Relaxed surfaces of CsRb2YNb2O8 (P-3m1)

Miller indices refer to the conventional cell with roughly a = 6.2 Å, c = 8.1 Å. A slab's termination, or an adsorbate's site, needn't be the most stable one. Unless it was free, the lattice is the bulk crystal's, which may come from another functional.

A (0001) slab (4 Cs, 8 Nb, 32 O, 8 Rb and 4 Y atoms), relaxed in r2SCAN with the first 26 atoms held:
56
Lattice="6.2222 0 0 0 10.7772 0 0 0 32.4499" pbc="T T F"
O 0 1.839 13.536
O 1.518 4.469 13.536
O 4.704 4.469 13.536
O 3.111 7.228 13.536
O 1.593 9.857 13.536
O 4.629 9.857 13.536
Rb 3.111 1.796 13.754
Rb 0 7.185 13.754
Nb 0 3.592 14.193
Nb 3.111 8.981 14.193
O 0 3.592 15.985
O 3.111 8.981 15.985
Cs 0 0 16.225
Cs 3.111 5.389 16.225
O 3.111 1.796 16.465
O 0 7.185 16.465
Nb 3.111 1.796 18.257
Nb 0 7.185 18.257
Rb 0 3.592 18.696
Rb 3.111 8.981 18.696
O 1.593 0.92 18.914
O 4.629 0.92 18.914
O 3.111 3.549 18.914
O 1.518 6.308 18.914
O 4.704 6.308 18.914
O 0 8.938 18.914
Cs 0 10.627 8.247
O 3.111 1.521 8.448
O 0 7.567 8.496
Nb 3.111 1.716 10.22
Nb 0 7.227 10.244
Rb 0 3.654 10.625
Rb 3.111 8.879 10.703
O 1.575 0.855 10.863
O 4.647 0.855 10.863
O 3.111 3.482 10.867
O 1.514 6.31 10.871
O 4.708 6.31 10.871
O 0 8.93 11.006
Y 3.111 5.366 12.144
Y 0 0.005 12.249
Y 3.111 5.384 20.201
Y 0 0.023 20.306
O 3.111 7.236 21.444
O 0 1.906 21.583
O 1.536 4.533 21.587
O 4.687 4.533 21.587
O 1.597 9.856 21.579
O 4.625 9.856 21.579
Rb 0 7.287 21.747
Rb 3.111 1.735 21.825
Nb 0 3.673 22.23
Nb 3.111 8.939 22.206
O 0 3.867 24.002
O 3.111 8.599 23.954
Cs 3.111 5.539 24.202

A (0001) slab (2 Cs, 4 Nb, 16 O, 4 Rb and 2 Y atoms), relaxed in r2SCAN with the first 13 atoms held:
28
Lattice="6.2222 0 0 -3.1111 5.3886 0 0 0 32.2101" pbc="T T F"
O 0 1.839 13.536
O -1.518 4.469 13.536
O 1.518 4.469 13.536
Rb 3.111 1.796 13.754
Nb 0 3.592 14.193
O 0 3.592 15.985
Cs 0 0 16.225
O 3.111 1.796 16.465
Nb 3.111 1.796 18.257
Rb 0 3.592 18.696
O 1.593 0.92 18.914
O 4.629 0.92 18.914
O 3.111 3.549 18.914
Cs 0 0 8.331
O 3.111 1.796 8.419
Nb 3.111 1.796 10.217
O 1.575 0.91 10.824
O 4.647 0.91 10.824
O 3.111 3.569 10.824
Rb 0 3.592 10.893
Y 0 0 12.314
Y 0 0 20.356
O 0 1.84 21.548
O -1.518 4.469 21.548
O 1.518 4.469 21.548
Nb 0 3.592 22.192
Rb 3.111 1.796 22.945
O 0 3.592 23.968

A (01-11) slab (6 Cs, 12 Nb, 48 O, 12 Rb and 6 Y atoms), relaxed in r2SCAN:
84
Lattice="6.2222 0 0 0 19.3492 0 0 0 29.806" pbc="T T F"
Rb 0 12.787 8.192
O 3.111 12.794 8.174
O 0 3.378 8.277
Rb 3.111 3.353 8.383
Cs 0 0.522 8.697
Nb 3.111 14.013 9.521
O 1.503 15.012 9.502
O 4.719 15.012 9.502
O 3.111 0.894 9.687
Rb 3.111 10.482 9.795
Nb 0 3.989 9.994
O 0 10.638 10.07
O 1.595 4.949 10.327
O 4.628 4.949 10.327
O 1.556 8.079 10.253
O 4.666 8.079 10.253
Y 0 16.254 10.459
O 1.533 17.906 10.615
O 4.69 17.906 10.615
Y 3.111 6.567 10.673
Nb 0 8.962 10.791
Nb 3.111 18.875 10.868
O 0 2.477 11
O 3.111 13.054 11.051
Cs 0 12.518 12.526
O 3.111 0.124 12.644
Rb 0 0.293 12.637
O 0 9.089 12.631
O 0 15.68 12.554
Rb 3.111 15.492 12.691
Cs 3.111 3.242 12.796
O 3.111 6.438 12.79
Rb 0 6.058 13.021
O 0 3.608 14.276
Nb 0 16.378 14.32
O 3.111 13.497 14.416
Nb 3.111 6.816 14.645
O 1.512 17.44 14.58
O 4.71 17.44 14.58
O 1.528 10.997 14.732
O 4.694 10.997 14.732
Y 0 9.339 14.903
Y 3.111 19.014 14.903
O 1.528 7.682 15.074
O 4.694 7.682 15.074
O 1.512 1.239 15.226
O 4.71 1.239 15.226
Nb 3.111 11.863 15.161
O 3.111 5.181 15.39
Nb 0 2.301 15.486
O 0 15.07 15.53
Rb 0 12.621 16.785
O 3.111 12.24 17.016
Cs 3.111 15.437 17.01
Rb 3.111 3.187 17.115
O 0 9.589 17.175
Rb 0 18.385 17.169
O 3.111 18.555 17.162
O 0 2.999 17.252
Cs 0 6.161 17.28
O 3.111 5.625 18.755
O 0 16.202 18.806
Nb 3.111 19.153 18.938
Nb 0 9.717 19.015
Y 3.111 12.111 19.133
O 1.533 0.772 19.191
O 4.69 0.772 19.191
Y 0 2.425 19.347
O 1.595 13.73 19.479
O 4.628 13.73 19.479
O 1.556 10.6 19.553
O 4.666 10.6 19.553
O 0 8.04 19.736
Nb 0 14.69 19.812
Rb 3.111 8.197 20.011
O 3.111 17.784 20.119
O 1.503 3.667 20.304
O 4.719 3.667 20.304
Nb 3.111 4.666 20.285
Cs 0 18.157 21.109
Rb 3.111 15.326 21.423
O 0 15.3 21.529
Rb 0 5.891 21.614
O 3.111 5.885 21.632

A (01-12) slab (4 Cs, 8 Nb, 32 O, 8 Rb and 4 Y atoms), relaxed in r2SCAN with the first 24 atoms held:
56
Lattice="6.2222 0 0 0 13.4428 0 0 0 29.9525" pbc="T T F"
Rb 3.111 2.917 12.458
Nb 0 9.348 12.847
O 1.518 8.253 12.851
O 4.704 8.253 12.851
Cs 0 0 13.366
Y 3.111 6.721 13.366
Nb 0 4.094 13.884
O 1.518 5.19 13.881
O 4.704 5.19 13.881
Rb 3.111 10.526 14.273
O 0 10.361 14.422
O 3.111 1.297 14.632
O 0 3.023 15.321
O 3.111 7.402 15.53
Rb 0 7.237 15.679
Nb 3.111 0.226 16.068
O 1.593 12.573 16.072
O 4.629 12.573 16.072
Cs 3.111 4.32 16.587
Y 0 11.041 16.587
Nb 3.111 8.415 17.105
O 1.593 9.51 17.102
O 4.629 9.51 17.102
Rb 0 1.403 17.494
O 3.111 6.338 8.478
Rb 0 12.077 9.184
O 3.111 11.96 9.314
O 1.541 3.984 9.706
O 4.681 3.984 9.706
Nb 3.111 5.019 9.669
Y 0 2.477 10.242
Cs 3.111 9.139 10.157
O 1.53 0.85 10.444
O 4.693 0.85 10.444
Nb 3.111 13.245 10.601
Rb 0 6.19 10.901
O 3.111 5.956 11.3
O 0 10.309 11.323
O 3.111 12.406 12.21
O 0 3.035 12.332
O 3.111 1.285 17.62
O 0 5.357 17.743
O 3.111 7.454 18.629
O 0 11.807 18.652
Rb 3.111 11.573 19.052
Nb 0 4.518 19.352
O 1.581 3.47 19.508
O 4.641 3.47 19.508
Y 3.111 1.844 19.71
Cs 0 8.624 19.796
O 1.57 0.336 20.247
O 4.652 0.336 20.247
Nb 0 12.743 20.284
O 0 5.803 20.639
Rb 3.111 5.686 20.768
O 0 11.425 21.474
